Relaxed structures from a DFT study of these cases:
- a regular Si-Si bond with added Cl near the interface of SiO2 on Si(001) (model 2)
- a regular Si-Si bond near the interface of SiO2 on Si(001) (model 2)

They can include metastable forms and reference structures, such as a clean host or a free molecule. Learned potentials proposed many of the starting structures, and made any amorphous part.

A periodic cell (ClH6O84Si167, net moment 1 μB), relaxed in r2SCAN:
258
Lattice="12.1738 0 0 0 12.1738 0 0.0833 -0.0539 29.9199" pbc="T T T"
H 12.123 8.189 0.057
Si 9.07 6.956 0.202
Si 7.034 10.755 0.54
Si 4.111 5.246 0.666
O 7.852 7.941 0.653
Si 0.938 0.416 0.817
O 8.603 5.582 0.922
H 3.527 1.235 1.106
Si 10.064 3.014 1.081
O 3.853 6.796 1.054
Si 11.163 7.76 1.089
O 2.044 11.425 1.138
Si 4.912 1.763 1.213
Si 0.028 4.1 1.216
Si 10.912 11.65 1.254
Si 7.316 8.845 1.933
O 2.982 9.1 1.881
Si 6.145 0.057 2.209
Si 8.733 4.594 2.222
Si 1.133 2.338 2.3
Si 4.736 3.758 2.37
Si 3.536 7.65 2.41
Si 2.511 10.566 2.45
Si 9.918 1.155 2.474
Si 12.052 6.07 2.46
Si 10.99 9.66 2.46
Si 6.738 4.275 3.53
Si 5.585 8.001 3.499
Si 7.926 0.667 3.629
Si 9.028 9.191 3.615
Si 4.35 11.498 3.611
Si 2.956 3.006 3.681
Si 1.792 6.675 3.703
Si 10.269 5.458 3.815
Si 0.633 10.223 3.823
Si 11.643 1.813 3.872
Si 6.126 6.128 4.892
Si 3.674 1.163 4.975
Si 7.305 2.481 4.988
Si 9.633 7.35 5.037
Si 4.934 9.714 5.011
Si 8.484 10.997 5.008
Si 2.387 4.838 5.051
Si 0.045 12.105 5.125
Si 10.965 3.655 5.154
Si 1.216 8.429 5.164
Si 5.484 1.831 6.349
Si 4.287 5.48 6.306
Si 1.89 0.56 6.416
Si 9.107 3.034 6.426
Si 7.852 6.705 6.401
Si 11.492 7.886 6.426
Si 3.098 9.091 6.398
Si 6.7 10.361 6.4
Si 10.326 11.542 6.393
Si 0.609 4.267 6.484
Si 6.094 0.012 7.737
Si 4.877 3.66 7.716
Si 3.674 7.271 7.744
Si 9.735 1.191 7.76
Si 1.24 2.392 7.77
Si 8.495 4.875 7.763
Si 12.131 6.087 7.812
Si 7.275 8.533 7.766
Si 10.919 9.73 7.767
Si 2.477 10.913 7.771
Si 7.922 0.577 9.113
Si 11.575 1.774 9.125
Si 3.057 3.036 9.108
Si 6.686 4.247 9.126
Si 1.82 6.715 9.113
Si 5.462 7.914 9.13
Si 9.102 9.121 9.127
Si 0.597 10.338 9.095
Si 4.291 11.562 9.115
Si 10.312 5.461 9.157
Si 2.423 4.872 10.448
Si 3.659 1.196 10.475
Si 7.295 2.386 10.462
Si 10.938 3.601 10.47
Si 6.096 6.097 10.478
Si 9.714 7.316 10.493
Si 1.187 8.542 10.48
Si 4.876 9.751 10.493
Si 8.525 10.943 10.503
Si 12.18 12.123 10.516
Si 5.485 1.766 11.838
Si 9.118 2.958 11.826
Si 0.589 4.261 11.8
Si 4.257 5.476 11.796
Si 3.002 9.21 11.812
Si 1.849 0.575 11.862
Si 7.907 6.723 11.864
Si 11.526 7.941 11.859
Si 6.709 10.342 11.865
Si 10.356 11.494 11.898
Si 1.244 2.446 13.137
Si 4.898 3.629 13.128
Si 8.494 4.82 13.109
Si 12.082 6.076 13.149
Si 3.606 7.352 13.06
Si 9.725 1.143 13.231
Si 7.356 8.569 13.264
Si 2.434 10.956 13.325
Si 6.043 12.118 13.259
Si 10.957 9.698 13.358
Si 1.779 6.738 14.37
Si 5.4 7.98 14.409
Si 11.61 1.824 14.48
Si 3.101 3.014 14.47
Si 6.706 4.237 14.497
Si 10.262 5.404 14.519
Si 7.878 0.509 14.6
Si 0.606 10.371 14.74
Si 4.27 11.501 14.74
Si 9.154 9.109 14.807
Si 2.548 4.955 15.636
Si 6.136 6.191 15.673
Si 7.401 2.44 15.844
Si 10.964 3.603 15.853
Si 1.261 8.42 15.941
Si 12.174 0.148 16.009
Si 3.68 1.278 15.961
Si 9.239 6.946 15.983
O 7.573 6.873 16.145
Si 4.878 9.569 16.089
Si 8.505 10.978 16.164
Si 0.674 4.472 16.943
Si 4.154 6.018 17.021
Si 11.704 7.312 17.142
Si 10.125 0.268 17.223
Si 5.58 1.994 17.196
Si 9.334 2.539 17.213
Si 1.816 0.893 17.35
Si 3.255 8.244 17.286
Si 6.757 9.965 17.523
O 0.258 5.932 17.608
Cl 9.399 5.798 17.83
O 5.31 3.349 18.055
H 2.201 11.928 18.224
O 6.071 0.893 18.281
Si 1.478 2.979 18.516
O 11.29 8.043 18.515
Si 4.261 4.399 18.701
O 9.054 3.072 18.754
O 3.029 8.565 18.885
Si 6.068 11.625 18.999
O 2.901 3.582 19.067
O 10.062 10.219 19.092
Si 7.231 8.455 19.394
Si 10.582 11.717 19.384
O 6.309 7.098 19.453
O 8.806 8.066 19.644
Si 10.284 8.712 19.572
O 4.59 11.408 19.638
O 0.452 2.916 19.773
O 12.148 11.78 19.85
O 4.889 4.946 20.087
O 7.17 11.653 20.193
Si 8.891 3.099 20.364
Si 2.99 8.358 20.495
Si 5.422 6.373 20.622
H 6.789 9.233 20.574
O 9.727 0.064 20.663
O 2.4 0.074 20.838
O 7.91 1.905 20.827
O 10.34 2.89 21.042
O 8.232 4.45 20.981
O 4.133 7.302 20.965
O 1.505 7.916 20.953
O 11.079 8.749 20.966
Si 3.716 11.301 20.988
Si 8.187 0.339 21.1
Si 0.819 -0.02 21.195
Si 11.932 2.774 21.219
O 3.282 9.768 21.211
Si 0.084 7.947 21.729
O 0.244 1.353 21.817
O 11.733 6.424 21.807
O 6.351 6.029 21.911
O 4.627 11.726 22.246
O 0.195 3.908 22.263
Si 7.343 4.8 22.305
O 0.687 11.002 22.294
H 8.006 0 22.511
O 6.529 3.475 22.772
Si 12.038 5.325 22.939
O 0.175 8.656 23.192
O 8.267 5.225 23.574
Si 0.079 10.233 23.562
O 1.169 5.829 23.727
Si 4.631 0.023 23.788
O 4.969 1.593 23.777
O 10.732 10.757 23.779
O 10.834 5.306 23.999
Si 6.114 2.666 24.11
O 3.167 11.917 24.419
Si 9.447 4.795 24.603
O 9.581 3.182 24.726
O 5.74 11.423 24.657
O 7.357 1.87 24.797
O 8.231 10.632 24.78
O 0.976 10.531 24.884
O 3.251 5.216 25.019
O 5.62 6.356 24.962
O 6.33 8.89 24.951
Si 9.75 11.102 25.02
O 5.507 3.742 25.142
O 9.68 0.544 25.221
Si 1.668 5.415 25.192
Si 8.852 1.924 25.428
Si 6.751 10.396 25.36
Si 4.755 5.105 25.519
Si 2.406 10.995 25.499
O 0.983 3.986 25.593
Si 6.06 7.61 25.881
O 3.32 9.716 25.886
O 9.217 5.464 26.065
O 1.303 6.622 26.214
O 10.341 10.191 26.216
O 2.922 2.475 26.559
O 7.396 7.257 26.718
O 0.463 1.565 26.813
Si 1.383 2.924 26.759
O 4.871 7.92 26.932
O 2.175 11.776 26.893
O 8.77 2.234 27.011
O 6.699 10.533 26.992
O 4.734 5.185 27.136
H 3.63 2.668 27.183
Si 8.292 6.031 27.267
Si 3.744 9.008 27.289
O 12.037 8.51 27.5
Si 1.111 7.439 27.6
Si 11.149 9.883 27.569
Si 0.919 0.245 27.673
O 7.315 4.825 27.759
O 2.443 8.307 27.941
O 12.028 11.218 27.857
O 5.44 2.93 28.082
O 1.134 3.713 28.132
Si 5.782 4.522 28.159
O 5.524 0.303 28.256
O 4.431 10.069 28.318
Si 5.849 10.875 28.359
O 9.287 0.157 28.486
Si 8.882 1.727 28.525
O 9.166 6.596 28.514
O 0.937 6.292 28.749
O 10.016 9.794 28.752
Si 5.873 1.684 29.038
O 1.28 0.762 29.169
O 7.467 1.832 29.295
Si 1.32 4.792 29.298
O 9.888 2.652 29.389
O 5.506 5.13 29.623
Si 9.4 11.099 29.575
O 2.894 4.709 29.742

A periodic cell (ClH6O84Si167, charge +1), relaxed in r2SCAN:
258
Lattice="12.1738 0 0 0 12.1738 0 0.0833 -0.0539 29.9199" pbc="T T T"
H 12.109 8.188 0.056
Si 9.056 6.955 0.207
Si 7.028 10.756 0.539
Si 4.101 5.245 0.664
O 7.84 7.943 0.655
Si 0.929 0.417 0.811
O 8.585 5.585 0.929
H 3.518 1.233 1.107
Si 10.052 3.015 1.08
O 3.843 6.795 1.053
Si 11.15 7.761 1.089
O 2.034 11.426 1.137
Si 4.903 1.761 1.21
Si 0.016 4.101 1.213
Si 10.902 11.652 1.252
Si 7.303 8.847 1.933
O 2.97 9.1 1.882
Si 6.136 0.057 2.209
Si 8.719 4.592 2.224
Si 1.121 2.339 2.296
Si 4.724 3.756 2.368
Si 3.523 7.648 2.407
Si 2.5 10.566 2.447
Si 9.905 1.156 2.473
Si 12.038 6.07 2.458
Si 10.979 9.662 2.459
Si 6.723 4.273 3.532
Si 5.571 7.999 3.498
Si 7.914 0.668 3.632
Si 9.017 9.193 3.614
Si 4.34 11.497 3.609
Si 2.943 3.005 3.677
Si 1.778 6.675 3.698
Si 10.256 5.46 3.814
Si 0.622 10.225 3.821
Si 11.63 1.815 3.868
Si 6.109 6.127 4.893
Si 3.66 1.161 4.973
Si 7.288 2.481 4.992
Si 2.373 4.838 5.047
Si 9.618 7.352 5.035
Si 4.918 9.71 5.009
Si 8.472 10.997 5.011
Si 0.031 12.108 5.12
Si 10.951 3.657 5.151
Si 1.202 8.428 5.159
Si 4.269 5.48 6.307
Si 1.875 0.559 6.412
Si 5.463 1.832 6.352
Si 9.093 3.038 6.423
Si 7.837 6.707 6.4
Si 11.479 7.889 6.422
Si 3.081 9.087 6.396
Si 6.683 10.358 6.396
Si 10.317 11.543 6.394
Si 0.596 4.269 6.479
Si 6.072 0.006 7.731
Si 4.851 3.662 7.722
Si 3.656 7.269 7.747
Si 9.723 1.196 7.755
Si 1.226 2.394 7.763
Si 8.479 4.878 7.761
Si 12.118 6.091 7.806
Si 7.259 8.534 7.766
Si 10.912 9.73 7.769
Si 2.453 10.909 7.766
Si 7.905 0.575 9.094
Si 11.567 1.777 9.118
Si 3.026 3.043 9.12
Si 6.666 4.25 9.12
Si 10.3 5.465 9.149
Si 1.8 6.718 9.118
Si 5.445 7.915 9.131
Si 9.09 9.125 9.122
Si 0.586 10.331 9.109
Si 4.262 11.561 9.104
Si 7.27 2.377 10.44
Si 3.628 1.19 10.468
Si 10.931 3.605 10.457
Si 2.386 4.884 10.468
Si 6.078 6.097 10.479
Si 9.706 7.321 10.485
Si 1.18 8.536 10.505
Si 4.847 9.756 10.485
Si 8.515 10.95 10.492
Si 12.164 12.127 10.515
Si 5.458 1.76 11.814
Si 9.107 2.938 11.78
Si 0.546 4.278 11.834
Si 4.236 5.476 11.801
Si 7.903 6.722 11.849
Si 3.002 9.196 11.843
Si 6.682 10.369 11.831
Si 1.825 0.573 11.871
Si 11.504 7.946 11.876
Si 10.34 11.508 11.898
Si 1.219 2.448 13.146
Si 4.861 3.61 13.107
Si 8.477 4.783 13.051
Si 3.63 7.343 13.107
Si 9.707 1.157 13.226
Si 12.012 6.095 13.207
Si 7.336 8.6 13.208
Si 6.022 12.132 13.244
Si 2.42 10.951 13.341
Si 10.932 9.712 13.364
Si 6.679 4.236 14.431
Si 1.771 6.699 14.382
Si 5.468 7.96 14.445
Si 11.591 1.822 14.488
Si 3.086 2.993 14.475
Si 7.835 0.589 14.58
Si 10.155 5.363 14.559
Si 4.265 11.508 14.737
Si 9.039 9.3 14.755
Si 0.573 10.394 14.763
Si 2.577 4.94 15.656
Si 6.259 6.162 15.679
Si 7.394 2.502 15.836
Si 10.958 3.602 15.873
O 9.194 8.119 15.941
Si 1.375 8.445 15.926
Si 12.162 0.167 16.041
Si 3.687 1.272 15.979
Si 8.653 6.567 15.997
Si 4.921 9.585 16.075
Si 8.455 11.106 16.154
Si 0.715 4.383 16.948
Si 4.236 5.985 17.009
Si 10.107 0.31 17.238
Si 5.599 2 17.2
Si 9.322 2.563 17.236
Si 3.37 8.221 17.297
Si 1.839 0.844 17.38
Si 12.152 7.343 17.399
Si 6.77 9.987 17.522
O 0.272 5.822 17.718
Cl 8.967 5.806 17.885
O 5.341 3.331 18.099
H 2.217 11.841 18.204
O 6.116 0.886 18.259
Si 1.515 2.919 18.547
O 11.127 7.882 18.453
Si 4.294 4.39 18.721
O 9.05 3.068 18.781
O 3.074 8.516 18.886
O 10.214 10.197 18.97
Si 6.067 11.631 19.001
O 2.922 3.587 19.062
Si 7.193 8.495 19.419
Si 10.603 11.716 19.374
O 6.307 7.115 19.468
Si 10.27 8.718 19.556
O 4.583 11.437 19.626
O 8.774 8.163 19.714
O 0.487 2.908 19.798
O 12.164 11.836 19.84
O 4.894 4.959 20.105
O 7.163 11.635 20.195
Si 8.906 3.068 20.393
Si 3.019 8.352 20.509
Si 5.44 6.378 20.65
H 6.697 9.268 20.577
O 9.719 12.118 20.672
O 2.409 0.087 20.843
O 7.947 1.858 20.852
O 1.522 7.9 20.922
O 11.138 8.736 20.894
O 10.365 2.843 21.037
O 8.256 4.421 21.009
O 4.156 7.309 21.007
Si 3.724 11.315 20.989
Si 8.194 0.287 21.12
Si 0.83 -0.011 21.204
Si 11.954 2.766 21.243
O 3.284 9.778 21.188
Si 0.107 7.937 21.719
O 11.742 6.421 21.796
O 0.268 1.354 21.852
O 6.384 6.027 21.916
O 4.642 11.72 22.243
O 0.193 3.916 22.273
Si 7.355 4.784 22.327
O 0.679 10.985 22.267
H 8.005 12.115 22.527
O 6.522 3.466 22.767
Si 12.037 5.333 22.949
O 0.175 8.655 23.17
O 8.264 5.208 23.599
Si 0.078 10.233 23.553
O 1.167 5.844 23.73
Si 4.638 0.016 23.791
O 4.972 1.587 23.777
O 10.731 10.751 23.769
O 10.826 5.319 23.995
Si 6.114 2.66 24.113
O 3.171 11.904 24.408
Si 9.455 4.788 24.622
O 9.601 3.176 24.731
O 5.748 11.417 24.655
O 7.368 1.871 24.786
O 8.235 10.624 24.779
O 6.331 8.885 24.948
O 0.981 10.527 24.866
O 3.25 5.211 25.009
O 5.615 6.352 24.957
Si 9.753 11.095 25.018
O 5.508 3.739 25.14
O 9.685 0.538 25.215
Si 1.669 5.418 25.194
Si 8.86 1.919 25.428
Si 6.755 10.387 25.363
Si 4.752 5.101 25.517
Si 2.406 10.991 25.495
O 0.976 3.991 25.587
Si 6.059 7.604 25.879
O 3.315 9.711 25.887
O 9.226 5.453 26.082
O 1.309 6.624 26.216
O 10.35 10.184 26.209
O 2.916 2.486 26.546
O 7.398 7.248 26.711
O 0.456 1.567 26.808
Si 1.375 2.927 26.754
O 4.872 7.918 26.93
O 2.169 11.78 26.882
O 8.767 2.229 27.008
O 6.7 10.528 26.993
O 4.728 5.183 27.133
H 3.619 2.657 27.182
Si 8.288 6.025 27.273
Si 3.744 9.004 27.29
O 12.04 8.511 27.501
Si 1.112 7.439 27.604
Si 11.149 9.882 27.57
Si 0.913 0.247 27.668
O 7.307 4.82 27.76
O 2.445 8.304 27.947
O 12.024 11.219 27.853
O 5.43 2.928 28.081
O 1.127 3.714 28.128
Si 5.773 4.519 28.158
O 5.521 0.301 28.251
O 4.429 10.066 28.316
Si 5.846 10.874 28.357
O 9.279 0.155 28.485
Si 8.875 1.725 28.525
O 9.157 6.594 28.521
O 10.012 9.795 28.747
O 0.931 6.292 28.751
Si 5.866 1.681 29.035
O 1.276 0.763 29.165
O 7.459 1.831 29.294
Si 1.311 4.791 29.295
O 9.879 2.651 29.389
O 5.496 5.128 29.622
Si 9.393 11.097 29.572
O 2.883 4.705 29.744

A periodic cell (ClH6O84Si167, charge +1), relaxed in r2SCAN:
258
Lattice="12.1738 0 0 0 12.1738 0 0.0833 -0.0539 29.9199" pbc="T T T"
H 12.123 8.182 0.057
Si 9.064 6.949 0.204
Si 7.021 10.748 0.534
Si 4.103 5.241 0.674
O 7.849 7.939 0.653
Si 0.931 0.407 0.813
O 8.594 5.582 0.934
H 3.522 1.224 1.123
Si 10.057 3.007 1.078
O 3.855 6.793 1.057
Si 11.16 7.753 1.085
O 2.039 11.418 1.138
Si 4.907 1.755 1.216
Si 0.021 4.091 1.21
Si 10.904 11.643 1.248
Si 7.311 8.841 1.93
O 2.98 9.094 1.884
Si 6.143 0.05 2.208
Si 8.728 4.585 2.224
Si 1.129 2.33 2.294
Si 4.73 3.75 2.373
Si 3.534 7.644 2.411
Si 2.508 10.56 2.447
Si 9.916 1.149 2.473
Si 12.049 6.061 2.455
Si 10.987 9.653 2.456
Si 6.735 4.264 3.53
Si 5.584 7.992 3.499
Si 7.926 0.657 3.628
Si 9.027 9.184 3.612
Si 4.35 11.49 3.607
Si 2.951 2.994 3.678
Si 1.788 6.666 3.697
Si 10.269 5.449 3.814
Si 0.629 10.215 3.819
Si 11.642 1.805 3.867
Si 6.125 6.118 4.889
Si 3.673 1.152 4.971
Si 7.304 2.47 4.986
Si 2.386 4.828 5.044
Si 9.634 7.343 5.032
Si 4.933 9.705 5.006
Si 8.487 10.989 5.008
Si 0.045 12.098 5.119
Si 10.968 3.647 5.15
Si 1.214 8.421 5.158
Si 5.482 1.819 6.344
Si 4.285 5.468 6.299
Si 1.889 0.55 6.411
Si 9.11 3.023 6.419
Si 7.854 6.695 6.394
Si 11.494 7.878 6.422
Si 3.096 9.082 6.391
Si 6.698 10.351 6.394
Si 10.332 11.531 6.392
Si 0.613 4.258 6.478
Si 6.093 0.001 7.731
Si 4.875 3.647 7.709
Si 3.675 7.261 7.732
Si 9.74 1.182 7.754
Si 1.244 2.383 7.764
Si 8.501 4.865 7.752
Si 12.138 6.079 7.804
Si 7.28 8.525 7.756
Si 10.931 9.72 7.769
Si 2.477 10.903 7.766
Si 7.924 0.563 9.1
Si 11.582 1.766 9.118
Si 3.057 3.024 9.108
Si 6.689 4.232 9.107
Si 10.32 5.448 9.145
Si 1.828 6.705 9.107
Si 5.463 7.904 9.113
Si 9.106 9.113 9.119
Si 0.611 10.324 9.104
Si 4.285 11.557 9.11
Si 7.294 2.371 10.441
Si 2.431 4.865 10.444
Si 6.109 6.09 10.45
Si 3.657 1.183 10.483
Si 10.944 3.591 10.462
Si 9.727 7.305 10.474
Si 1.214 8.524 10.489
Si 4.882 9.743 10.475
Si 8.528 10.933 10.495
Si 12.182 12.116 10.511
Si 5.492 1.759 11.83
Si 9.114 2.939 11.799
Si 0.6 4.247 11.794
Si 4.282 5.456 11.778
Si 7.917 6.71 11.833
Si 11.54 7.927 11.846
Si 3.036 9.183 11.833
Si 6.7 10.341 11.847
Si 1.837 0.566 11.874
Si 10.359 11.493 11.89
Si 4.912 3.623 13.118
Si 8.493 4.802 13.068
Si 12.089 6.064 13.137
Si 3.726 7.337 13.075
Si 9.708 1.135 13.221
Si 1.236 2.441 13.154
Si 7.378 8.567 13.216
Si 6.037 12.111 13.249
Si 10.964 9.688 13.333
Si 2.455 10.928 13.334
Si 1.831 6.714 14.318
Si 11.578 1.826 14.477
Si 3.119 3.008 14.463
Si 6.723 4.232 14.483
Si 10.24 5.384 14.471
Si 5.52 7.94 14.476
Si 7.864 0.496 14.595
Si 9.141 9.122 14.747
Si 4.27 11.507 14.747
Si 0.576 10.384 14.769
Si 2.614 4.966 15.62
Si 7.377 2.429 15.828
Si 6.275 6.147 15.768
Si 1.56 8.479 15.787
Si 10.935 3.608 15.859
Si 9.286 7.015 15.884
Si 12.158 0.179 16.031
Si 3.673 1.285 15.973
Si 4.928 9.581 16.067
Si 8.504 10.97 16.157
O 7.757 6.594 16.424
Si 0.638 4.638 16.828
Si 4.23 6.007 17.028
O 0.166 6.242 17.079
Si 10.109 0.266 17.236
Si 5.569 1.99 17.213
Si 9.276 2.523 17.229
Si 1.764 1.056 17.329
Si 3.354 8.225 17.313
Si 6.765 9.975 17.542
Si 10.89 6.788 17.602
O 5.255 3.313 18.106
H 2.111 0.023 18.335
O 6.093 0.881 18.271
O 11.198 8.19 18.347
Si 1.397 3.178 18.485
O 8.846 3.01 18.745
Si 4.253 4.416 18.73
O 3.059 8.579 18.88
Si 6.058 11.628 19.02
O 2.832 3.704 19.07
Cl 10.388 5.448 19.059
O 9.912 10.271 19.185
Si 7.233 8.435 19.377
Si 10.528 11.745 19.421
O 6.275 7.108 19.458
O 8.808 7.995 19.514
Si 10.242 8.756 19.535
O 4.567 11.423 19.628
O 0.375 2.999 19.722
O 12.101 11.751 19.856
O 4.878 4.961 20.112
O 7.148 11.647 20.219
Si 8.781 3.082 20.37
Si 2.978 8.375 20.497
Si 5.404 6.391 20.649
H 6.885 9.219 20.582
O 9.693 0.141 20.685
O 2.368 0.088 20.811
O 7.824 1.899 20.909
O 1.485 7.921 20.908
O 11.077 8.731 20.897
O 10.266 2.895 20.974
O 8.14 4.439 20.984
O 4.112 7.319 20.979
Si 3.687 11.324 20.981
Si 8.146 0.337 21.148
Si 0.789 0.003 21.18
Si 11.857 2.812 21.171
O 3.252 9.789 21.203
O 0.205 1.395 21.74
Si 0.073 7.96 21.706
O 11.719 6.449 21.827
O 6.329 6.064 21.937
O 0.106 3.927 22.236
O 4.597 11.751 22.234
Si 7.297 4.811 22.333
O 0.669 11.064 22.316
H 7.984 12.124 22.547
O 6.462 3.508 22.81
Si 12.009 5.337 22.95
O 0.167 8.693 23.149
O 8.257 5.228 23.572
Si 12.235 10.26 23.562
O 1.163 5.803 23.719
Si 4.608 0.02 23.788
O 4.944 1.59 23.793
O 10.708 10.76 23.775
O 10.816 5.327 24.019
Si 6.079 2.668 24.139
O 3.146 11.903 24.414
Si 9.43 4.797 24.612
O 5.723 11.405 24.634
O 9.565 3.184 24.721
O 7.339 1.874 24.795
O 8.213 10.626 24.78
O 6.316 8.876 24.948
O 0.955 10.527 24.889
O 3.236 5.22 25.032
O 5.617 6.334 24.981
Si 9.729 11.101 25.022
O 9.659 0.544 25.215
O 5.475 3.723 25.191
Si 1.65 5.405 25.194
Si 8.836 1.927 25.427
Si 6.73 10.384 25.354
Si 4.734 5.098 25.547
Si 2.389 10.987 25.501
O 0.966 3.977 25.594
Si 6.048 7.601 25.889
O 3.301 9.707 25.884
O 9.193 5.459 26.072
O 1.272 6.617 26.203
O 10.328 10.193 26.215
O 2.91 2.461 26.536
O 7.383 7.26 26.733
O 0.449 1.556 26.814
Si 1.375 2.911 26.754
O 4.854 7.914 26.931
O 2.164 11.769 26.894
O 8.758 2.235 27.01
O 6.671 10.529 26.984
H 3.62 2.638 27.164
O 4.707 5.187 27.163
Si 8.273 6.027 27.275
Si 3.725 8.999 27.288
O 12.018 8.502 27.498
Si 1.091 7.43 27.594
Si 11.135 9.878 27.568
Si 0.906 0.237 27.673
O 7.295 4.821 27.763
O 2.424 8.295 27.936
O 12.016 11.209 27.86
O 5.422 2.924 28.088
O 1.146 3.698 28.132
Si 5.765 4.516 28.17
O 5.504 0.296 28.258
O 4.41 10.06 28.318
Si 5.826 10.868 28.354
O 9.276 0.153 28.483
Si 8.869 1.722 28.523
O 9.157 6.584 28.52
O 0.922 6.28 28.741
O 10.001 9.788 28.75
Si 5.86 1.676 29.038
O 1.272 0.755 29.169
O 7.454 1.822 29.293
Si 1.314 4.784 29.293
O 9.875 2.645 29.389
O 5.503 5.115 29.64
Si 9.387 11.094 29.57
O 2.883 4.709 29.755
